Relaxed crystal structures

Ta12S7 (P2/c), relaxed in r2SCAN:
{"group": "P2/c", "cell": {"a": 16.713, "b": 7.44, "c": 5.622, "beta": 100.48}, "sites": [["Ta", "4g", 0.2314, 0.0066, 0.9947], ["Ta", "4g", 0.2328, 0.3464, 0.2579], ["Ta", "4g", 0.0845, 0.0966, 0.1545], ["Ta", "4g", 0.1432, 0.7184, 0.1877], ["Ta", "4g", 0.3804, 0.1039, 0.3255], ["Ta", "4g", 0.3192, 0.7188, 0.2859], ["S", "4g", 0.0921, 0.412, 0.287], ["S", "2e", 0, 0.8246, 0.25], ["S", "4g", 0.3736, 0.4156, 0.4462], ["S", "4g", 0.4529, 0.8288, 0.4896]]}

Ta9S5 (Aem2), relaxed in r2SCAN:
{"group": "Aem2", "cell": {"a": 7.425, "b": 47.848, "c": 5.624}, "sites": [["Ta", "8d", 0.0071, 0.0909, 0.867], ["Ta", "8d", 0.3462, 0.0906, 0.1312], ["Ta", "8d", 0.1041, 0.0394, 0.1151], ["Ta", "8d", 0.7187, 0.0608, 0.1078], ["Ta", "8d", 0.0965, 0.1416, 0.1069], ["Ta", "8d", 0.7183, 0.1213, 0.1083], ["Ta", "8d", 0.0956, 0.1995, 0.395], ["Ta", "8d", 0.7178, 0.2196, 0.3957], ["Ta", "4c", 0.0086, 0.25, 0.6327], ["Ta", "4c", 0.3497, 0.25, 0.3722], ["S", "8d", 0.4163, 0.0424, 0.2396], ["S", "8d", 0.8269, 0.015, 0.2404], ["S", "8d", 0.4119, 0.1389, 0.2352], ["S", "8d", 0.8233, 0.1703, 0.2497], ["S", "8d", 0.4126, 0.2017, 0.2666]]}

Ta14AuS2 (I4/mmm), relaxed in r2SCAN:
{"group": "I4/mmm", "cell": {"a": 3.278, "c": 57.655}, "sites": [["Au", "2a", 0, 0, 0], ["S", "4e", 0, 0, 0.0425], ["Ta", "4e", 0, 0, 0.4388], ["Ta", "4e", 0, 0, 0.0916], ["Ta", "4e", 0, 0, 0.3808], ["Ta", "4e", 0, 0, 0.1485], ["Ta", "4e", 0, 0, 0.3224], ["Ta", "4e", 0, 0, 0.2063], ["Ta", "4e", 0, 0, 0.2645]]}

Ta9S5 (Aem2), relaxed in r2SCAN:
{"group": "Aem2", "cell": {"a": 7.426, "b": 48.56, "c": 5.586}, "sites": [["Ta", "8d", 0.0065, 0.0895, 0.867], ["Ta", "8d", 0.3495, 0.0896, 0.1333], ["Ta", "8d", 0.1058, 0.0389, 0.1167], ["Ta", "8d", 0.7185, 0.0601, 0.112], ["Ta", "8d", 0.1009, 0.139, 0.0988], ["Ta", "8d", 0.718, 0.1202, 0.1064], ["Ta", "8d", 0.102, 0.2007, 0.0987], ["Ta", "8d", 0.7166, 0.2197, 0.1064], ["Ta", "4c", 0.0068, 0.25, 0.8675], ["Ta", "4c", 0.355, 0.25, 0.1316], ["S", "8d", 0.4165, 0.0419, 0.2417], ["S", "8d", 0.8273, 0.0148, 0.2404], ["S", "8d", 0.4128, 0.138, 0.2312], ["S", "8d", 0.8389, 0.17, 0.2306], ["S", "8d", 0.4133, 0.2015, 0.2327]]}

Ta9S5 (P4/nmm), relaxed in r2SCAN:
{"group": "P4/nmm", "origin": 2, "cell": {"a": 3.318, "c": 44.845}, "sites": [["Ta", "2c", 0.25, 0.25, 0.0172], ["Ta", "2c", 0.25, 0.25, 0.9451], ["Ta", "2c", 0.25, 0.25, 0.1611], ["Ta", "2c", 0.25, 0.25, 0.8028], ["Ta", "2c", 0.25, 0.25, 0.2333], ["Ta", "2c", 0.25, 0.25, 0.6607], ["Ta", "2c", 0.25, 0.25, 0.3769], ["Ta", "2c", 0.25, 0.25, 0.5886], ["Ta", "2c", 0.25, 0.25, 0.4494], ["S", "2c", 0.25, 0.25, 0.0772], ["S", "2c", 0.25, 0.25, 0.862], ["S", "2c", 0.25, 0.25, 0.7436], ["S", "2c", 0.25, 0.25, 0.317], ["S", "2c", 0.25, 0.25, 0.5287]]}
